Relaxed structures: I4/mcm Nb5Si3(100) on Fm-3m KCl(100)

2 cells of Nb5Si3(100) on 5 of KCl(100), with [001] along [01-3]; the film is strained by −1.6% and −2.3% in the plane and +1.3% along its normal. The learned potential PET-MAD placed the film on the substrate, for up to three pairs of terminations. DFT then relaxed up to 6 Å on each side of the interface, with the rest of the substrate held and the rest of the film rigid, and the same atoms of each slab alone.

The interface (30 Cl, 30 K, 60 Nb and 36 Si atoms), relaxed in r2SCAN+rVV10:
156
Lattice="4.4126 8.8252 0 -8.8252 4.4126 0 0 0 46.08" pbc="T T F"
Cl -0.002 0.002 6.946
Cl -4.415 4.414 6.946
Cl -0.002 4.414 6.946
Cl -4.415 8.827 6.946
Cl -0.002 8.827 6.946
K -2.207 2.208 6.972
K -6.62 6.621 6.972
K -2.207 6.621 6.972
K 2.205 6.621 6.972
K -2.207 11.033 6.972
Cl -2.204 2.209 10.065
K -8.818 4.418 10.064
K -4.405 4.418 10.064
K 0.007 4.418 10.064
Cl -6.617 6.622 10.065
Cl -2.204 6.622 10.065
Cl 2.209 6.622 10.065
K -4.405 8.83 10.064
K 0.007 8.83 10.064
Cl -2.204 11.035 10.065
Cl 0 0 13.189
K -2.206 2.206 13.189
Cl -4.413 4.413 13.189
Cl 0 4.413 13.189
K -6.619 6.619 13.189
K -2.206 6.619 13.189
K 2.206 6.619 13.189
Cl -4.413 8.825 13.189
Cl 0 8.825 13.189
K -2.206 11.031 13.189
K 0 0 16.309
Cl -2.206 2.206 16.309
K -4.413 4.413 16.309
K 0 4.413 16.309
Cl -6.619 6.619 16.309
Cl -2.206 6.619 16.309
Cl 2.206 6.619 16.309
K -4.413 8.825 16.309
K 0 8.825 16.309
Cl -2.206 11.031 16.309
K -2.16 11.021 19.347
K -2.128 2.199 19.381
Cl -8.761 4.382 19.425
Cl -4.385 4.383 19.448
K -2.226 6.645 19.433
K 2.177 6.637 19.37
Cl 0.027 8.849 19.373
Cl -4.436 8.884 19.405
Cl 0.02 4.419 19.465
K -6.57 6.627 19.533
Cl -1.699 2.067 22.427
Cl -2.659 6.724 22.445
Cl 1.89 6.651 22.443
Cl -1.987 10.989 22.425
K 0.154 8.991 22.451
K -4.42 9.217 22.505
K -4.333 12.924 22.534
K -4.138 4.064 22.619
K -0.321 4.685 22.684
Cl -5.912 6.745 23.33
Nb -3.838 6.491 24.973
Nb -1.097 2.158 25.062
Nb 1.3 6.679 25.073
Nb -1.81 10.859 25.087
Si -3.648 2.132 25.584
Si -2.48 4.344 25.563
Si -1.3 6.519 25.609
Si -0.289 8.735 25.613
Nb -6.929 6.464 25.729
Nb -8.033 4.301 25.935
Nb -5.841 8.764 25.891
Nb -4.684 10.913 25.957
Nb -4.976 4.199 26.514
Nb 0.021 4.432 26.49
Nb -2.762 8.573 26.5
Nb 2.182 8.896 26.532
Si -4.908 6.867 27.391
Si -0.08 1.779 27.462
Si 2.09 6.149 27.499
Si -2.652 11.303 27.509
Nb -2.39 2.901 27.873
Nb -2.588 5.757 27.882
Nb -0.172 7.308 27.912
Nb -0.382 10.166 27.907
Nb -6.782 5.088 28.607
Nb -7.017 7.955 28.602
Nb -4.587 9.488 28.617
Nb -4.804 12.376 28.631
Si -4.491 3.936 29.118
Si -0.487 4.696 29.105
Si -2.28 8.356 29.115
Si 1.721 9.115 29.128
Nb -0.568 1.977 30.041
Nb -4.414 6.659 30.015
Nb 1.639 6.386 30.055
Nb -2.205 11.07 30.06
Nb -3.592 2.109 30.823
Si -8.004 4.317 30.822
Nb -2.488 4.315 30.822
Si -6.9 6.524 30.823
Nb -1.386 6.522 30.823
Si -5.798 8.73 30.822
Nb -0.282 8.728 30.822
Si -4.694 10.937 30.823
Nb 0.538 4.182 31.6
Nb -5.517 4.452 31.599
Nb 2.744 8.594 31.6
Nb -3.31 8.864 31.599
Si -1.587 2.487 32.503
Si -3.389 6.141 32.504
Si 0.619 6.899 32.503
Si -1.182 10.553 32.504
Nb -8.129 5.757 33.041
Nb -5.671 7.286 33.041
Nb -5.923 10.17 33.041
Nb -3.464 11.699 33.041
Nb -3.718 3.55 33.681
Nb -1.259 5.077 33.682
Nb -1.511 7.963 33.681
Nb 0.947 9.49 33.682
Si 1.022 3.939 34.194
Si -5.998 4.691 34.194
Si 3.229 8.352 34.194
Si -3.792 9.104 34.194
Nb -1.089 2.237 35.097
Nb -3.885 6.395 35.096
Nb 1.117 6.65 35.097
Nb -1.678 10.807 35.096
Nb -8.005 4.317 35.85
Nb -6.9 6.523 35.849
Nb -5.798 8.729 35.85
Nb -4.694 10.936 35.849
Si -3.589 2.109 35.933
Si -2.488 4.315 35.933
Si -1.383 6.522 35.933
Si -0.281 8.728 35.933
Nb -5.01 4.197 36.618
Nb 0.036 4.433 36.617
Nb -2.804 8.61 36.618
Nb 2.243 8.846 36.617
Si -0.006 1.7 37.588
Si 2.2 6.112 37.588
Si -4.964 6.934 37.58
Si -2.757 11.346 37.58
Nb -2.282 2.834 38.139
Nb -2.693 5.797 38.141
Nb -0.076 7.246 38.139
Nb -0.486 10.209 38.141
Nb 1.671 3.625 38.59
Nb -6.637 5.016 38.59
Nb 3.877 8.038 38.59
Nb -4.431 9.428 38.59
Si -4.382 3.885 39.186
Si -0.589 4.747 39.185
Si -2.176 8.297 39.186
Si 1.617 9.16 39.185

The strained slab of I4/mcm Nb5Si3(100) alone (60 Nb and 36 Si atoms), relaxed in r2SCAN+rVV10:
96
Lattice="4.4126 8.8252 0 -8.8252 4.4126 0 0 0 28" pbc="T T F"
Nb -1.012 2.205 6.946
Nb -3.962 6.438 6.946
Nb 1.195 6.617 6.946
Nb -1.756 10.851 6.946
Si -3.59 2.115 7.416
Si -2.487 4.321 7.416
Si -1.384 6.528 7.416
Si -0.281 8.734 7.416
Nb -8.003 4.321 7.694
Nb -6.9 6.528 7.694
Nb -5.796 8.734 7.694
Nb -4.693 10.94 7.694
Nb -4.968 4.182 8.345
Nb -0.007 4.46 8.345
Nb -2.761 8.595 8.345
Nb 2.199 8.873 8.345
Si -0.087 1.742 9.301
Si 2.119 6.155 9.301
Si -4.887 6.9 9.301
Si -2.681 11.313 9.301
Nb -2.38 2.889 9.729
Nb -2.595 5.754 9.729
Nb -0.174 7.301 9.729
Nb -0.388 10.166 9.729
Nb -6.784 5.091 10.448
Nb -7.016 7.964 10.447
Nb -4.578 9.503 10.448
Nb -4.809 12.377 10.447
Si -4.487 3.942 10.948
Si -0.487 4.7 10.948
Si -2.281 8.354 10.948
Si 1.719 9.113 10.948
Nb -0.568 1.983 11.872
Nb 1.638 6.395 11.872
Nb -4.407 6.66 11.873
Nb -2.2 11.072 11.873
Nb -3.591 2.114 12.652
Si -8.004 4.322 12.65
Nb -2.487 4.32 12.651
Si -6.9 6.529 12.651
Nb -1.385 6.527 12.652
Si -5.797 8.734 12.65
Nb -0.281 8.732 12.651
Si -4.693 10.941 12.651
Nb 0.539 4.186 13.429
Nb -5.516 4.456 13.427
Nb 2.745 8.599 13.429
Nb -3.31 8.869 13.427
Si -1.587 2.491 14.331
Si -3.388 6.146 14.332
Si 0.62 6.904 14.331
Si -1.181 10.558 14.332
Nb -8.128 5.762 14.87
Nb -5.67 7.291 14.87
Nb -5.922 10.175 14.87
Nb -3.463 11.704 14.87
Nb -3.717 3.555 15.51
Nb -1.258 5.082 15.51
Nb -1.511 7.968 15.51
Nb 0.948 9.495 15.51
Si 1.023 3.944 16.023
Si -5.997 4.696 16.023
Si 3.23 8.356 16.023
Si -3.791 9.109 16.023
Nb -1.088 2.242 16.926
Nb -3.884 6.399 16.925
Nb 1.118 6.655 16.926
Nb -1.677 10.812 16.925
Nb -8.004 4.322 17.678
Nb -6.899 6.528 17.678
Nb -5.797 8.734 17.678
Nb -4.693 10.94 17.678
Si -3.588 2.114 17.762
Si -2.487 4.32 17.761
Si -1.382 6.527 17.762
Si -0.281 8.732 17.761
Nb -5.009 4.202 18.446
Nb 0.037 4.438 18.445
Nb -2.803 8.614 18.446
Nb 2.244 8.851 18.445
Si -0.005 1.705 19.417
Si 2.201 6.117 19.417
Si -4.963 6.938 19.408
Si -2.756 11.351 19.408
Nb -2.281 2.838 19.968
Nb -2.692 5.801 19.97
Nb -0.075 7.251 19.968
Nb -0.485 10.214 19.97
Nb 1.672 3.63 20.419
Nb -6.636 5.02 20.419
Nb 3.878 8.043 20.419
Nb -4.43 9.433 20.419
Si -4.381 3.889 21.015
Si -0.588 4.752 21.013
Si -2.175 8.302 21.015
Si 1.618 9.165 21.013

The interface (30 Cl, 30 K, 60 Nb and 36 Si atoms), relaxed in r2SCAN+rVV10:
156
Lattice="4.4126 8.8252 0 -8.8252 4.4126 0 0 0 46.08" pbc="T T F"
Cl -0.002 0.002 6.74
Cl -4.415 4.414 6.74
Cl -0.002 4.414 6.74
Cl -4.415 8.827 6.74
Cl -0.002 8.827 6.74
K -2.207 2.208 6.766
K -6.62 6.621 6.766
K -2.207 6.621 6.766
K 2.205 6.621 6.766
K -2.207 11.033 6.766
Cl -2.204 2.209 9.858
K -8.818 4.418 9.858
K -4.405 4.418 9.858
K 0.007 4.418 9.858
Cl -6.617 6.622 9.858
Cl -2.204 6.622 9.858
Cl 2.209 6.622 9.858
K -4.405 8.83 9.858
K 0.007 8.83 9.858
Cl -2.204 11.035 9.858
Cl 0 0 12.982
K -2.206 2.206 12.982
Cl -4.413 4.413 12.982
Cl 0 4.413 12.982
K -6.619 6.619 12.982
K -2.206 6.619 12.982
K 2.206 6.619 12.982
Cl -4.413 8.825 12.982
Cl 0 8.825 12.982
K -2.206 11.031 12.982
K 0 0 16.102
Cl -2.206 2.206 16.102
K -4.413 4.413 16.102
K 0 4.413 16.102
Cl -6.619 6.619 16.102
Cl -2.206 6.619 16.102
Cl 2.206 6.619 16.102
K -4.413 8.825 16.102
K 0 8.825 16.102
Cl -2.206 11.031 16.102
K -2.277 2.238 19.131
K -2.142 6.542 19.129
K -6.623 6.598 19.243
K 2.163 6.557 19.246
Cl -4.389 8.805 19.174
Cl 4.383 8.801 19.176
K -2.171 11.047 19.247
Cl 0.047 4.323 19.275
Cl -4.467 4.457 19.279
Cl -0.005 8.801 19.283
Cl -2.489 2.196 22.062
Cl -1.933 6.533 22.061
K -3.84 8.709 22.143
K 3.828 8.843 22.145
Cl 2.559 6.039 22.456
Cl -2.574 11.509 22.456
K -0.146 4.306 22.686
K -4.282 4.42 22.678
Cl -6.63 6.563 22.822
K -0.002 8.773 22.978
Nb -7.795 5.791 25.041
Nb -5.459 7.328 25.041
Nb -5.676 10.232 24.956
Nb -3.165 11.713 24.956
Si -1.191 2.452 25.563
Si -3.238 6.253 25.563
Si 0.974 6.874 25.628
Si -0.991 10.656 25.627
Nb 3.034 8.623 26.315
Nb -3.05 8.907 26.314
Nb 0.802 4.218 26.378
Nb -5.231 4.486 26.377
Nb -3.298 2.14 27.122
Nb -2.215 4.352 27.103
Nb -1.131 6.564 27.122
Nb -0.008 8.765 27.141
Si -4.421 10.971 27.145
Si -7.723 4.339 27.158
Si -6.627 6.559 27.181
Si -5.531 8.778 27.158
Nb -0.245 1.975 28.019
Nb 1.967 6.409 28.026
Nb -4.184 6.729 28.018
Nb -1.984 11.121 28.026
Si -4.199 3.968 28.831
Si -0.231 4.736 28.831
Si -2.005 8.387 28.825
Si 1.989 9.143 28.825
Nb -6.49 5.111 29.385
Nb -6.765 8.005 29.385
Nb -4.29 9.526 29.373
Nb -4.552 12.415 29.373
Nb -2.09 2.911 30.026
Nb -2.339 5.794 30.026
Nb 0.11 7.327 30.022
Nb -0.127 10.203 30.022
Si 0.194 1.765 30.573
Si 2.4 6.178 30.573
Si -4.623 6.937 30.572
Si -2.416 11.35 30.572
Nb -4.704 4.218 31.475
Nb 0.274 4.486 31.477
Nb -2.498 8.631 31.475
Nb 2.48 8.899 31.477
Si -3.318 2.147 32.253
Nb -7.731 4.352 32.254
Si -2.214 4.354 32.254
Nb -6.627 6.557 32.253
Si -1.112 6.559 32.253
Nb -5.525 8.764 32.254
Si -0.008 8.767 32.254
Nb -4.421 10.97 32.253
Nb -0.831 2.281 33.03
Nb -3.601 6.424 33.031
Nb 1.376 6.694 33.03
Nb -1.395 10.837 33.031
Si 1.298 3.971 33.934
Si -5.726 4.729 33.934
Si 3.504 8.383 33.934
Si -3.52 9.142 33.934
Nb -3.441 3.589 34.472
Nb -0.984 5.12 34.471
Nb -1.235 8.002 34.472
Nb 1.222 9.532 34.471
Nb -7.862 5.797 35.096
Nb -5.389 7.32 35.098
Nb -5.656 10.21 35.096
Nb -3.183 11.732 35.098
Si -1.311 2.524 35.669
Si -3.114 6.183 35.67
Si 0.895 6.937 35.669
Si -0.908 10.596 35.67
Nb 0.837 4.21 36.481
Nb -5.262 4.501 36.481
Nb 3.043 8.623 36.481
Nb -3.056 8.914 36.481
Si -7.728 4.355 37.275
Si -6.626 6.561 37.273
Si -5.521 8.767 37.275
Si -4.42 10.974 37.273
Nb -3.316 2.148 37.355
Nb -2.212 4.352 37.353
Nb -1.11 6.561 37.355
Nb -0.006 8.765 37.353
Nb -0.281 2.009 38.161
Nb 1.926 6.422 38.161
Nb -4.144 6.699 38.161
Nb -1.938 11.112 38.161
Si -4.312 4.023 38.943
Si -0.117 4.684 38.944
Si -2.106 8.436 38.943
Si 2.089 9.097 38.944
Nb -6.541 5.14 39.383
Nb -6.711 7.979 39.384
Nb -4.335 9.553 39.383
Nb -4.505 12.392 39.384

The strained slab of I4/mcm Nb5Si3(100) alone (60 Nb and 36 Si atoms), relaxed in r2SCAN+rVV10:
96
Lattice="4.4126 8.8252 0 -8.8252 4.4126 0 0 0 28" pbc="T T F"
Nb -7.844 5.771 6.828
Nb -5.415 7.315 6.828
Nb -5.637 10.184 6.828
Nb -3.208 11.727 6.828
Si -1.225 2.463 7.314
Si -3.207 6.211 7.314
Si 0.981 6.875 7.314
Si -1.001 10.624 7.314
Nb 0.808 4.204 8.059
Nb -5.241 4.47 8.059
Nb 3.014 8.616 8.059
Nb -3.034 8.882 8.059
Nb -3.319 2.13 8.873
Si -7.732 4.337 8.935
Nb -2.217 4.337 8.872
Si -6.629 6.543 8.934
Nb -1.113 6.543 8.873
Si -5.526 8.749 8.935
Nb -0.01 8.75 8.872
Si -4.423 10.955 8.934
Nb -0.252 1.975 9.763
Nb 1.955 6.388 9.763
Nb -4.182 6.698 9.762
Nb -1.975 11.111 9.762
Si -4.218 3.959 10.564
Si -0.214 4.715 10.565
Si -2.012 8.371 10.564
Si 1.992 9.127 10.565
Nb -6.494 5.097 11.129
Nb -6.764 7.988 11.129
Nb -4.288 9.509 11.129
Nb -4.558 12.401 11.129
Nb -2.098 2.899 11.765
Nb -2.335 5.775 11.765
Nb 0.108 7.311 11.765
Nb -0.128 10.187 11.765
Si 0.192 1.75 12.32
Si 2.398 6.162 12.32
Si -4.625 6.922 12.319
Si -2.418 11.334 12.319
Nb -4.706 4.203 13.222
Nb 0.272 4.471 13.224
Nb -2.5 8.615 13.222
Nb 2.478 8.883 13.224
Si -3.32 2.131 14
Nb -7.733 4.336 14.001
Si -2.216 4.338 14
Nb -6.629 6.542 14
Si -1.114 6.544 14
Nb -5.527 8.749 14.001
Si -0.01 8.751 14
Nb -4.423 10.954 14
Nb -0.833 2.266 14.777
Nb -3.603 6.409 14.778
Nb 1.374 6.679 14.777
Nb -1.397 10.821 14.778
Si 1.296 3.955 15.681
Si -5.729 4.714 15.68
Si 3.502 8.368 15.681
Si -3.522 9.126 15.68
Nb -3.443 3.574 16.219
Nb -0.986 5.104 16.218
Nb -1.237 7.986 16.219
Nb 1.22 9.517 16.218
Nb -7.864 5.781 16.843
Nb -5.391 7.304 16.845
Nb -5.658 10.194 16.843
Nb -3.184 11.717 16.845
Si -1.313 2.509 17.416
Si -3.116 6.168 17.417
Si 0.893 6.921 17.416
Si -0.91 10.58 17.417
Nb 0.835 4.194 18.228
Nb -5.264 4.486 18.228
Nb 3.041 8.607 18.228
Nb -3.058 8.898 18.228
Si -7.73 4.339 19.022
Si -6.628 6.546 19.02
Si -5.523 8.752 19.022
Si -4.422 10.959 19.02
Nb -3.318 2.132 19.102
Nb -2.214 4.337 19.1
Nb -1.112 6.545 19.102
Nb -0.008 8.749 19.1
Nb -0.283 1.994 19.908
Nb 1.923 6.406 19.908
Nb -4.146 6.684 19.908
Nb -1.94 11.096 19.908
Si -4.314 4.008 20.689
Si -0.119 4.669 20.691
Si -2.108 8.42 20.689
Si 2.087 9.081 20.691
Nb -6.543 5.125 21.13
Nb -6.713 7.964 21.131
Nb -4.337 9.537 21.13
Nb -4.507 12.376 21.131

The interface (30 Cl, 30 K, 60 Nb and 36 Si atoms), relaxed in r2SCAN+rVV10:
156
Lattice="4.4126 8.8252 0 -8.8252 4.4126 0 0 0 46.08" pbc="T T F"
Cl -0.002 0.002 6.619
K -2.207 2.208 6.644
Cl -4.415 4.414 6.619
Cl -0.002 4.414 6.619
K -6.62 6.621 6.644
K -2.207 6.621 6.644
K 2.205 6.621 6.644
Cl -4.415 8.827 6.619
Cl -0.002 8.827 6.619
K -2.207 11.033 6.644
Cl -2.204 2.209 9.737
K -8.818 4.418 9.737
K -4.405 4.418 9.737
K 0.007 4.418 9.737
Cl -6.617 6.622 9.737
Cl -2.204 6.622 9.737
Cl 2.209 6.622 9.737
K -4.405 8.83 9.737
K 0.007 8.83 9.737
Cl -2.204 11.035 9.737
Cl 0 0 12.861
K -2.206 2.206 12.861
Cl -4.413 4.413 12.861
Cl 0 4.413 12.861
K -6.619 6.619 12.861
K -2.206 6.619 12.861
K 2.206 6.619 12.861
Cl -4.413 8.825 12.861
Cl 0 8.825 12.861
K -2.206 11.031 12.861
K 0 0 15.981
Cl -2.206 2.206 15.981
K -4.413 4.413 15.981
K 0 4.413 15.981
Cl -6.619 6.619 15.981
Cl -2.206 6.619 15.981
Cl 2.206 6.619 15.981
K -4.413 8.825 15.981
K 0 8.825 15.981
Cl -2.206 11.031 15.981
K -2.177 2.142 19.022
K -2.206 6.619 19.049
K -6.639 6.671 19.023
K -2.198 11.019 19.049
Cl -4.408 4.405 19.071
Cl -0.046 4.45 19.124
K 2.212 6.612 19.06
Cl -4.356 13.189 19.122
Cl -4.342 8.816 19.195
Cl -0.06 8.819 19.206
Cl -2.18 2.329 21.938
Cl -6.617 6.472 21.939
Cl 2.231 6.599 21.991
K -4.397 4.403 22.155
K -0.087 0.123 22.481
K 0.115 4.265 22.483
K -4.843 8.8 22.896
K 0.476 8.809 22.888
Cl -3.118 6.522 23.841
Cl -1.216 11.092 23.848
Si -1.885 1.773 25.413
Si 0.352 6.207 25.427
Si -6.861 7.005 25.414
Si -4.681 11.402 25.428
Nb -4.153 2.892 26.017
Nb -4.592 5.891 26.017
Nb -1.935 7.318 26.014
Nb -2.396 10.287 26.015
Nb 0.202 0.712 26.503
Nb -0.121 3.657 26.504
Nb 2.411 5.111 26.513
Nb 2.083 8.082 26.513
Si -6.31 4.022 27.104
Si -2.436 4.759 27.11
Si -4.102 8.416 27.1
Si -0.229 9.19 27.099
Nb -2.483 2.07 28.021
Nb -0.269 6.485 28.021
Nb -6.26 6.711 28.022
Nb -4.062 11.122 28.021
Si 0.041 2.184 28.714
Si 1.142 4.39 28.722
Si 2.247 6.597 28.719
Si 3.352 8.804 28.722
Nb -4.374 4.39 28.819
Nb -3.267 6.597 28.815
Nb -2.165 8.803 28.818
Nb -1.065 11.01 28.814
Nb -1.326 4.245 29.57
Nb -7.417 4.535 29.568
Nb 0.879 8.659 29.568
Nb -5.21 8.947 29.568
Si -3.472 2.557 30.472
Si -5.272 6.224 30.472
Si -1.264 6.969 30.472
Si -3.068 10.636 30.471
Nb -1.188 1.42 30.989
Nb 1.27 2.949 30.99
Nb 1.019 5.833 30.989
Nb 3.477 7.362 30.99
Nb -5.602 3.626 31.63
Nb -3.143 5.153 31.63
Nb -3.396 8.039 31.63
Nb -0.937 9.566 31.63
Si -0.861 4.011 32.17
Si -7.883 4.771 32.169
Si 1.346 8.424 32.17
Si -5.677 9.183 32.169
Nb -2.987 2.32 33.073
Nb -5.759 6.464 33.071
Nb -0.78 6.732 33.073
Nb -3.552 10.877 33.071
Si -4.373 4.393 33.849
Nb 1.144 4.391 33.849
Si -3.269 6.6 33.85
Si -2.167 8.805 33.849
Nb 3.35 8.803 33.849
Si -1.063 11.012 33.85
Nb 0.04 2.185 33.85
Nb 2.246 6.598 33.85
Nb -6.862 4.257 34.627
Nb -1.885 4.527 34.626
Nb -4.656 8.67 34.627
Nb 0.321 8.94 34.626
Si -1.956 1.801 35.533
Si 0.251 6.214 35.533
Si -6.79 6.976 35.531
Si -4.583 11.389 35.531
Nb -4.242 2.951 36.035
Nb -4.498 5.835 36.036
Nb -2.036 7.363 36.035
Nb -2.292 10.248 36.036
Nb 0.149 0.752 36.749
Nb -0.066 3.618 36.748
Nb 2.356 5.165 36.749
Nb 2.14 8.031 36.748
Si -6.369 4.012 37.19
Si -2.371 4.772 37.191
Si -4.162 8.424 37.19
Si -0.164 9.185 37.191
Nb -2.438 2.05 38.133
Nb -0.232 6.463 38.133
Nb -6.299 6.737 38.131
Nb -4.093 11.149 38.131
Nb -4.37 4.395 38.858
Nb -3.265 6.601 38.858
Nb -2.164 8.807 38.858
Nb -1.059 11.014 38.858
Si 0.044 2.187 39.074
Si 1.144 4.393 39.074
Si 2.25 6.6 39.074
Si 3.35 8.805 39.074
Nb -1.461 4.316 39.523
Nb -7.282 4.467 39.521
Nb 0.745 8.729 39.523
Nb -5.075 8.88 39.521

The strained slab of I4/mcm Nb5Si3(100) alone (60 Nb and 36 Si atoms), relaxed in r2SCAN+rVV10:
96
Lattice="4.4126 8.8252 0 -8.8252 4.4126 0 0 0 28" pbc="T T F"
Si -1.859 1.752 6.908
Si 0.348 6.164 6.908
Si -6.882 7.021 6.91
Si -4.676 11.434 6.91
Nb -4.122 2.884 7.585
Nb -4.619 5.89 7.585
Nb -1.916 7.296 7.585
Nb -2.413 10.303 7.585
Nb 0.229 0.708 7.961
Nb -0.146 3.654 7.962
Nb 2.435 5.121 7.961
Nb 2.06 8.066 7.962
Si -6.31 3.978 8.6
Si -2.432 4.796 8.602
Si -4.104 8.39 8.6
Si -0.226 9.209 8.602
Nb -2.491 2.068 9.513
Nb -0.285 6.481 9.513
Nb -6.25 6.705 9.513
Nb -4.044 11.118 9.513
Si 0.042 2.181 10.197
Si 1.145 4.387 10.197
Si 2.248 6.593 10.197
Si 3.351 8.8 10.197
Nb -4.371 4.387 10.331
Nb -3.268 6.594 10.331
Nb -2.165 8.799 10.331
Nb -1.062 11.006 10.33
Nb -1.328 4.244 11.065
Nb -7.413 4.529 11.064
Nb 0.878 8.657 11.065
Nb -5.207 8.942 11.064
Si -3.465 2.554 11.973
Si -5.278 6.219 11.972
Si -1.258 6.966 11.973
Si -3.072 10.632 11.972
Nb -1.187 1.417 12.485
Nb 1.271 2.946 12.485
Nb 1.019 5.829 12.485
Nb 3.477 7.358 12.485
Nb -5.601 3.623 13.125
Nb -3.142 5.149 13.126
Nb -3.395 8.035 13.125
Nb -0.936 9.562 13.126
Si -0.86 4.008 13.665
Si -7.883 4.767 13.664
Si 1.346 8.42 13.665
Si -5.676 9.18 13.664
Nb -2.986 2.316 14.569
Nb -5.758 6.461 14.567
Nb -0.78 6.728 14.569
Nb -3.552 10.873 14.567
Nb 0.04 2.181 15.346
Si -4.372 4.389 15.345
Nb 1.144 4.387 15.345
Si -3.268 6.596 15.345
Nb 2.247 6.594 15.346
Si -2.166 8.802 15.345
Nb 3.351 8.8 15.345
Si -1.062 11.009 15.345
Nb -6.861 4.254 16.123
Nb -1.884 4.524 16.121
Nb -4.655 8.666 16.123
Nb 0.322 8.936 16.121
Si -1.955 1.798 17.029
Si 0.251 6.21 17.029
Si -6.789 6.973 17.027
Si -4.583 11.385 17.027
Nb -4.241 2.947 17.53
Nb -4.497 5.832 17.532
Nb -2.035 7.36 17.53
Nb -2.291 10.244 17.532
Nb 0.15 0.749 18.245
Nb -0.066 3.615 18.244
Nb 2.356 5.161 18.245
Nb 2.14 8.027 18.244
Si -6.368 4.008 18.686
Si -2.37 4.769 18.686
Si -4.162 8.421 18.686
Si -0.164 9.181 18.686
Nb -2.438 2.046 19.628
Nb -0.231 6.459 19.628
Nb -6.299 6.733 19.627
Nb -4.092 11.146 19.627
Nb -4.369 4.391 20.353
Nb -3.264 6.597 20.353
Nb -2.163 8.803 20.353
Nb -1.058 11.01 20.353
Si 0.044 2.184 20.57
Si 1.145 4.389 20.569
Si 2.251 6.596 20.57
Si 3.351 8.802 20.569
Nb -1.46 4.312 21.018
Nb -7.281 4.463 21.016
Nb 0.746 8.725 21.018
Nb -5.075 8.876 21.016
